Relaxed structures from a DFT study of B on Sn's site in free-standing monolayer 1T-SnS2

They can include metastable forms and reference structures, such as a clean host or a free molecule. Learned potentials proposed many of the starting structures, and made any amorphous part.

A slab (BS72Sn35, net moment 1 μB), relaxed in rev-vdW-DF2:
108
Lattice="22.0974 0 0 -11.0487 19.1369 0 0 0 19" pbc="T T F"
S 16.571 1.127 7.727
S 12.893 7.416 7.747
S 11.043 10.619 7.727
S 14.751 10.614 7.727
S 12.896 13.819 7.72
S 9.161 1.05 7.821
S 12.885 1.059 7.781
S 7.303 4.219 7.832
S 11.028 4.233 7.774
S 14.751 4.247 7.783
S -1.804 7.425 7.836
S 1.815 7.425 7.847
S 5.487 7.405 7.807
S 9.183 7.415 7.762
S 16.607 7.399 7.78
S -3.659 10.63 7.76
S 0.013 10.637 7.794
S 3.677 10.638 7.777
S 7.366 10.641 7.755
S -5.504 13.828 7.761
S -1.826 13.839 7.784
S 1.855 13.834 7.783
S 5.539 13.835 7.765
S 9.23 13.859 7.756
S -3.687 17.028 7.829
S 0.001 17.022 7.805
S 3.708 17.029 7.795
S 7.347 17.069 7.764
S 11.194 17.273 7.81
S 5.421 1.052 7.904
S 18.537 4.154 7.933
S -7.349 17.038 7.85
S 3.562 4.146 7.97
S -0.014 4.216 8.007
S 20.593 0.838 8.217
S 1.553 0.912 8.151
B 11.12 18.95 8.767
Sn 18.314 0.057 9.129
Sn 11.037 6.369 9.24
Sn -5.509 9.566 9.232
Sn 9.202 9.556 9.226
Sn 12.895 9.551 9.211
Sn -7.343 12.735 9.215
Sn 11.062 12.73 9.217
Sn -3.672 12.753 9.249
Sn 7.381 12.768 9.247
Sn 12.918 15.882 9.238
Sn 11.032 0.001 9.289
Sn 14.717 0.003 9.263
Sn 9.179 3.183 9.285
Sn 12.882 3.193 9.252
Sn 16.586 3.228 9.307
Sn -3.661 6.393 9.313
Sn 3.659 6.378 9.338
Sn 7.346 6.365 9.28
Sn 14.733 6.378 9.255
Sn -1.834 9.575 9.278
Sn 1.85 9.574 9.288
Sn 5.522 9.572 9.256
Sn 0.01 12.763 9.269
Sn 3.696 12.762 9.261
Sn -5.518 15.929 9.301
Sn -1.839 15.947 9.292
Sn 1.851 15.949 9.28
Sn 5.551 15.936 9.271
Sn 9.288 15.942 9.262
Sn -3.72 19.129 9.338
Sn 5.472 3.183 9.382
Sn 0.002 6.393 9.402
Sn -7.419 19.116 9.425
Sn -1.756 3.215 9.628
Sn 1.737 3.181 9.632
S 14.736 2.115 10.74
S 12.885 5.312 10.731
S 7.376 8.51 10.733
S 11.049 8.498 10.707
S 14.733 8.502 10.713
S -5.528 11.685 10.717
S -1.839 11.71 10.749
S 5.552 11.714 10.733
S 9.221 11.685 10.707
S 12.903 11.667 10.689
S -7.35 14.815 10.743
S 5.612 18.095 10.734
S 11.058 18.632 10.667
S 18.39 2.014 10.814
S 7.36 2.115 10.812
S 11.053 2.128 10.755
S 5.534 5.33 10.818
S 9.21 5.316 10.75
S 16.553 5.325 10.783
S -3.71 8.554 10.756
S 0.001 8.565 10.805
S 3.708 8.557 10.774
S 1.857 11.719 10.755
S 11.124 14.789 10.753
S -3.67 14.864 10.765
S 0.011 14.888 10.763
S 3.707 14.898 10.752
S 7.354 14.877 10.761
S -5.534 18.027 10.848
S -1.839 18.069 10.79
S 1.866 18.086 10.767
S 3.68 2.08 10.939
S 1.89 5.44 10.914
S -1.919 5.452 10.909
S -9.189 17.814 11.016
S -0.029 2.619 11.28

A slab (BS72Sn35, charge -1), relaxed in rev-vdW-DF2:
108
Lattice="22.0974 0 0 -11.0487 19.1369 0 0 0 19" pbc="T T F"
S 2.015 1.164 7.83
S 20.08 1.165 7.834
S 11.049 16.807 7.833
S -0.001 4.235 8.042
S -7.382 17.019 8.043
S 7.381 17.02 8.045
S 5.624 1.084 8.058
S 16.474 1.084 8.061
S 3.751 4.329 8.057
S 18.347 4.327 8.061
S 9.176 13.726 8.061
S 12.921 13.726 8.06
S 9.233 1.063 8.183
S 12.865 1.063 8.184
S 7.406 4.276 8.156
S 11.049 4.258 8.197
S 14.692 4.276 8.159
S 9.212 7.44 8.197
S 12.886 7.44 8.198
S -1.841 7.454 8.16
S 1.84 7.454 8.159
S 5.537 7.465 8.183
S 16.56 7.465 8.184
S -3.68 10.633 8.206
S 0 10.639 8.208
S 3.68 10.634 8.206
S 7.353 10.61 8.184
S 11.049 10.587 8.158
S 14.745 10.609 8.184
S -5.514 13.816 8.159
S -1.836 13.818 8.208
S 1.836 13.818 8.209
S 5.514 13.817 8.161
S -3.673 17.004 8.159
S 0 17.008 8.206
S 3.673 17.004 8.161
Sn 3.605 0.092 9.37
Sn 18.492 0.092 9.375
Sn 1.882 3.077 9.37
Sn 20.217 3.076 9.376
Sn 9.326 15.971 9.375
Sn 12.772 15.971 9.375
Sn 7.337 0.012 9.624
Sn 14.76 0.012 9.626
Sn 5.529 3.192 9.566
Sn 16.569 3.193 9.569
Sn 0 6.323 9.603
Sn 3.679 6.349 9.624
Sn 18.419 6.349 9.625
Sn 7.39 12.777 9.626
Sn 11.049 12.753 9.568
Sn 14.707 12.777 9.625
Sn -5.573 15.976 9.603
Sn 5.573 15.976 9.605
Sn 11.049 0.005 9.68
Sn 9.207 3.186 9.669
Sn 12.891 3.186 9.671
Sn 7.362 6.381 9.668
Sn 11.049 6.379 9.689
Sn 14.735 6.381 9.671
Sn -1.838 9.553 9.68
Sn 1.838 9.553 9.679
Sn 5.528 9.567 9.68
Sn 9.204 9.571 9.67
Sn 12.893 9.571 9.67
Sn 16.569 9.566 9.681
Sn -3.695 12.769 9.679
Sn 0 12.758 9.702
Sn 3.695 12.769 9.68
Sn -1.857 15.953 9.679
Sn 1.857 15.953 9.68
B 0.001 0 10.727
S 0.001 1.836 10.922
S -9.457 18.219 10.922
S 9.459 18.219 10.924
S 3.674 2.122 10.984
S 18.422 2.122 10.988
S -1.813 5.168 11.011
S 1.814 5.168 11.009
S 11.048 14.894 10.988
S -7.48 14.983 11.011
S 7.48 14.982 11.012
S -5.666 18.125 11.01
S 5.666 18.124 11.012
S 7.34 2.135 11.113
S 14.756 2.135 11.116
S 5.519 5.29 11.113
S 16.579 5.291 11.116
S -3.673 8.469 11.147
S 0 8.452 11.137
S 3.674 8.469 11.146
S -5.551 11.721 11.147
S 5.551 11.721 11.147
S 9.227 11.712 11.115
S 12.871 11.713 11.115
S -3.729 14.911 11.137
S 3.729 14.911 11.138
S -1.878 18.084 11.146
S 1.877 18.084 11.147
S 11.048 2.13 11.166
S 9.201 5.313 11.161
S 12.895 5.313 11.162
S 7.368 8.503 11.165
S 11.049 8.512 11.162
S 14.729 8.504 11.167
S -1.851 11.689 11.17
S 1.851 11.689 11.17
S 0 14.896 11.17
